Relaxed surfaces of Nb3P (P42/n)

Miller indices refer to the conventional cell with roughly a = 10.2 Å, c = 5.1 Å. A slab's termination, or an adsorbate's site, needn't be the most stable one. Unless it was free, the lattice is the bulk crystal's, which may come from another functional.

A (110) slab (48 Nb and 16 P atoms), relaxed in r2SCAN:
64
Lattice="5.1153 0 0 0 14.3402 0 0 0 27.7558" pbc="T T F"
Nb 3.94 3.4 7.632
Nb 1.175 10.57 7.632
P 0.174 5.517 7.779
Nb 2.702 5.98 7.811
P 4.942 12.687 7.779
Nb 2.413 13.15 7.811
Nb 0.069 0.876 8.081
Nb 5.047 8.046 8.081
P 2.615 1.303 8.271
P 2.5 8.473 8.271
Nb 1.396 3.497 8.916
Nb 3.72 10.667 8.916
Nb 1.397 6.445 10.096
Nb 3.719 13.615 10.096
Nb 4.029 4.916 10.177
Nb 1.087 12.086 10.177
Nb 3.93 2.258 10.379
Nb 1.185 9.428 10.379
Nb 1.319 0.729 10.468
Nb 3.797 7.899 10.468
Nb 1.417 3.672 11.616
Nb 3.698 10.842 11.616
P 2.696 5.861 12.193
P 2.419 13.031 12.193
P 0.103 1.679 12.578
P 5.013 8.85 12.578
Nb 0.105 6.244 12.736
Nb 5.01 13.414 12.736
Nb 2.633 1.133 12.954
Nb 2.483 8.303 12.954
Nb 3.902 3.76 13.184
Nb 1.214 10.931 13.184
Nb 1.214 3.41 14.572
Nb 3.902 10.58 14.572
Nb 2.483 6.037 14.802
Nb 2.633 13.207 14.802
Nb 5.01 0.926 15.02
Nb 0.105 8.096 15.02
P 5.013 5.491 15.178
P 0.103 12.661 15.178
P 2.419 1.31 15.563
P 2.696 8.48 15.563
Nb 3.698 3.498 16.14
Nb 1.417 10.669 16.14
Nb 3.797 6.441 17.288
Nb 1.319 13.611 17.288
Nb 1.185 4.912 17.376
Nb 3.93 12.082 17.376
Nb 1.087 2.254 17.579
Nb 4.029 9.424 17.579
Nb 3.719 0.725 17.66
Nb 1.397 7.895 17.66
Nb 3.72 3.673 18.839
Nb 1.396 10.844 18.839
P 2.5 5.867 19.485
P 2.615 13.037 19.485
Nb 5.047 6.294 19.675
Nb 0.069 13.464 19.675
Nb 2.413 1.19 19.945
Nb 2.702 8.361 19.945
P 4.942 1.653 19.977
P 0.174 8.823 19.977
Nb 1.175 3.77 20.124
Nb 3.94 10.94 20.124

A (210) slab (72 Nb and 24 P atoms), relaxed in r2SCAN:
96
Lattice="5.1153 0 0 0 22.6738 0 0 0 30.1688" pbc="T T F"
Nb 4.978 19.642 7.772
P 2.419 19.788 8.014
Nb 1.131 22.008 8.019
P 4.927 1.367 8.792
Nb 4.2 16.033 8.858
Nb 2.394 1.823 8.954
Nb 1.395 17.541 9.109
Nb 3.651 21.799 9.281
Nb 1.398 14.643 9.574
Nb 0.071 3.724 9.802
P 0.235 12.359 9.823
Nb 3.789 18.716 9.968
P 2.62 4.089 10.105
Nb 3.965 6.281 10.138
Nb 2.7 11.875 10.248
Nb 1.153 20.2 10.318
Nb 1.048 0.111 10.896
P 2.698 16.357 10.929
P 0.174 8.26 11
Nb 2.724 8.804 11.108
Nb 3.926 14.094 11.075
Nb 3.703 1.597 11.265
Nb 1.393 5.989 11.366
Nb 0.132 16.488 11.598
Nb 4.985 10.723 11.758
Nb 3.677 21.177 11.908
Nb 1.311 2.88 12.039
Nb 1.227 13.249 12.311
P 4.985 19 12.276
Nb 3.933 4.359 12.413
P 2.408 10.872 12.48
Nb 2.46 18.359 12.467
Nb 4.011 6.956 13.015
P 2.403 0.415 13.089
Nb 1.374 8.466 13.419
Nb 1.206 20.785 13.436
Nb 2.497 15.63 13.474
P 5.017 14.984 13.619
Nb 4.999 0.601 13.731
Nb 3.68 12.785 13.744
Nb 1.416 5.338 13.999
Nb 3.795 9.7 14.227
P 0.102 3.137 14.338
Nb 0.101 17.493 14.342
Nb 2.63 2.5 14.538
Nb 1.125 11.208 14.66
Nb 3.894 20.003 14.653
P 2.695 17.686 14.967
P 2.695 7.255 15.202
Nb 3.894 4.939 15.516
Nb 1.125 13.733 15.509
Nb 2.63 22.441 15.631
Nb 0.101 7.448 15.827
P 0.102 21.804 15.831
Nb 3.795 15.241 15.942
Nb 1.416 19.604 16.17
Nb 4.999 1.666 16.438
Nb 3.68 12.156 16.424
P 5.017 9.958 16.55
Nb 1.206 4.156 16.732
Nb 2.497 9.311 16.694
Nb 1.374 16.475 16.749
P 2.403 1.853 17.08
Nb 4.011 17.985 17.154
Nb 2.46 6.582 17.702
P 2.408 14.069 17.689
Nb 3.933 20.582 17.756
P 4.985 5.941 17.893
Nb 1.227 11.692 17.858
Nb 1.311 22.062 18.13
Nb 3.677 3.764 18.261
Nb 4.985 14.218 18.411
Nb 0.132 8.453 18.571
Nb 1.393 18.952 18.803
Nb 3.703 0.67 18.904
Nb 3.926 10.847 19.094
Nb 2.724 16.138 19.06
P 2.698 8.584 19.239
P 0.174 16.681 19.168
Nb 1.048 2.156 19.273
Nb 1.153 4.741 19.85
Nb 2.7 13.066 19.921
Nb 3.965 18.66 20.031
P 2.62 20.852 20.064
Nb 3.789 6.225 20.201
P 0.235 12.582 20.345
Nb 0.071 21.217 20.367
Nb 1.398 10.298 20.595
Nb 3.651 3.142 20.887
Nb 1.395 7.4 21.06
Nb 2.394 0.445 21.215
Nb 4.2 8.908 21.31
P 4.927 0.9 21.377
Nb 1.131 2.933 22.15
P 2.419 5.154 22.155
Nb 4.978 5.299 22.397

A (100) slab (48 Nb and 16 P atoms), relaxed in r2SCAN with the first 35 atoms held:
64
Lattice="5.1153 0 0 0 10.14 0 0 0 34.5673" pbc="T T F"
Nb 0.086 7.736 11.967
Nb 3.703 3.407 12.46
Nb 1.145 1.556 12.567
P 5.007 5.507 13.19
Nb 2.471 6.133 13.308
Nb 2.471 9.077 13.57
P 5.007 9.703 13.688
Nb 1.145 3.514 14.311
Nb 3.703 1.663 14.418
Nb 0.086 7.474 14.911
Nb 3.777 4.701 15.379
P 2.666 7.356 15.537
Nb 1.219 0.596 15.605
Nb 3.896 9.544 16.343
P 2.45 2.784 16.411
Nb 1.339 5.439 16.57
Nb 5.029 2.666 17.037
Nb 1.412 8.477 17.53
Nb 3.97 6.626 17.637
P 0.108 0.437 18.26
Nb 2.644 1.063 18.378
Nb 2.644 4.007 18.64
P 0.108 4.633 18.758
Nb 3.97 8.584 19.381
Nb 1.412 6.733 19.488
Nb 5.029 2.404 19.981
Nb 1.339 9.771 20.449
P 2.45 2.286 20.607
Nb 3.896 5.666 20.675
Nb 1.219 4.474 21.413
P 2.666 7.854 21.481
Nb 3.777 0.369 21.64
Nb 0.086 7.736 22.107
Nb 3.703 3.407 22.6
Nb 1.145 1.556 22.707
Nb 1.443 8.563 7.613
Nb 4.028 6.582 7.725
P 0.111 0.506 8.104
Nb 2.682 0.929 8.341
P 0.183 4.585 8.612
Nb 2.717 4.059 8.766
Nb 4.01 8.596 9.229
Nb 1.409 6.746 9.343
Nb 5.008 2.396 9.791
Nb 1.362 9.775 10.307
P 2.422 2.238 10.466
Nb 3.909 5.679 10.544
Nb 1.213 4.454 11.296
P 2.676 7.857 11.342
Nb 3.795 0.382 11.519
P 5.011 5.514 23.292
Nb 2.481 6.159 23.429
Nb 2.465 9.047 23.747
P 4.997 9.696 23.819
Nb 1.162 3.524 24.446
Nb 3.677 1.667 24.574
Nb 0.113 7.465 25.056
Nb 3.808 4.652 25.459
Nb 1.174 0.666 25.688
P 2.686 7.249 25.773
Nb 3.772 9.56 26.187
Nb 1.347 5.227 26.514
P 2.364 2.831 26.691
Nb 4.933 2.706 26.956

A (001) slab (48 Nb and 16 P atoms), relaxed in r2SCAN:
64
Lattice="10.14 0 0 0 10.14 0 0 0 25.1835" pbc="T T F"
P 7.921 5.479 7.59
P 7.289 9.731 7.59
Nb 6.216 7.418 7.711
Nb 8.994 7.792 7.711
Nb 0.396 5.796 8.633
Nb 4.674 9.414 8.633
Nb 3.389 6.686 8.717
Nb 1.681 8.524 8.717
Nb 9.558 0.24 8.782
Nb 5.652 4.83 8.782
Nb 6.634 1.619 8.98
Nb 8.576 3.451 8.98
Nb 2.776 0.989 9.97
P 0.49 2.229 10.049
P 4.58 2.841 10.049
Nb 2.294 4.081 9.97
Nb 7.7 6.12 10.108
P 5.47 7.407 10.071
P 9.74 7.803 10.071
Nb 7.51 9.09 10.108
Nb 4.461 5.404 11.232
Nb 1.568 6.713 11.23
Nb 3.502 8.497 11.23
Nb 0.609 9.806 11.232
Nb 5.438 0.59 11.323
Nb 9.772 4.48 11.323
Nb 8.495 1.578 11.448
Nb 6.715 3.492 11.448
P 2.785 0.446 12.499
P 2.285 4.624 12.499
Nb 1.064 2.41 12.622
Nb 4.006 2.66 12.622
Nb 6.134 7.481 12.562
Nb 9.076 7.73 12.562
P 7.855 5.516 12.684
P 7.355 9.694 12.684
Nb 3.425 6.648 13.735
Nb 1.645 8.562 13.735
Nb 0.368 5.66 13.861
Nb 4.702 9.55 13.861
Nb 9.531 0.334 13.951
Nb 6.638 1.643 13.954
Nb 8.572 3.427 13.954
Nb 5.679 4.736 13.951
Nb 2.63 1.05 15.075
P 0.4 2.337 15.112
P 4.67 2.733 15.112
Nb 2.44 4.02 15.075
P 5.56 7.299 15.135
P 9.65 7.911 15.135
Nb 7.846 6.059 15.214
Nb 7.364 9.151 15.214
Nb 1.564 6.689 16.203
Nb 3.506 8.521 16.203
Nb 4.488 5.31 16.401
Nb 0.582 9.9 16.401
Nb 8.459 1.616 16.467
Nb 6.751 3.454 16.467
Nb 5.466 0.726 16.551
Nb 9.744 4.344 16.551
Nb 1.146 2.348 17.473
Nb 3.924 2.722 17.473
P 2.851 0.409 17.593
P 2.219 4.661 17.593
